Relaxed crystal structures

Ga2Ti2O7 (P21/c), relaxed in r2SCAN:
{"group": "P2_1/c", "cell": {"a": 5.208, "b": 9.813, "c": 5.453, "beta": 98.59}, "sites": [["Ga", "4e", 0.3328, 0.187, 0.6557], ["Ti", "4e", 0.1673, 0.6167, 0.3273], ["O", "2a", 0, 0, 0], ["O", "4e", 0.0962, 0.2239, 0.3457], ["O", "4e", 0.3093, 0.001, 0.647], ["O", "4e", 0.431, 0.7172, 0.5244]]}

Ga2O3 (P61), relaxed in r2SCAN:
{"group": "P6_1", "cell": {"a": 5.667, "c": 14.451}, "sites": [["Ga", "6a", 0.6487, 0.0248, 0.0355], ["Ga", "6a", -0.0229, 0.7052, 0.0059], ["O", "6a", 0.3159, 0.006, 0.0335], ["O", "6a", 0.6893, 0.7666, 0.9739], ["O", "6a", -0.0622, 0.3495, -0.0038]]}

Ga2O3 (P63/mmc), relaxed in r2SCAN:
{"group": "P6_3/mmc", "cell": {"a": 3.144, "c": 11.899}, "sites": [["Ga", "2a", 0, 0, 0], ["Ga", "2c", "1/3", "2/3", 0.25], ["O", "2b", 0, 0, 0.25], ["O", "4f", "1/3", "2/3", 0.0808]]}
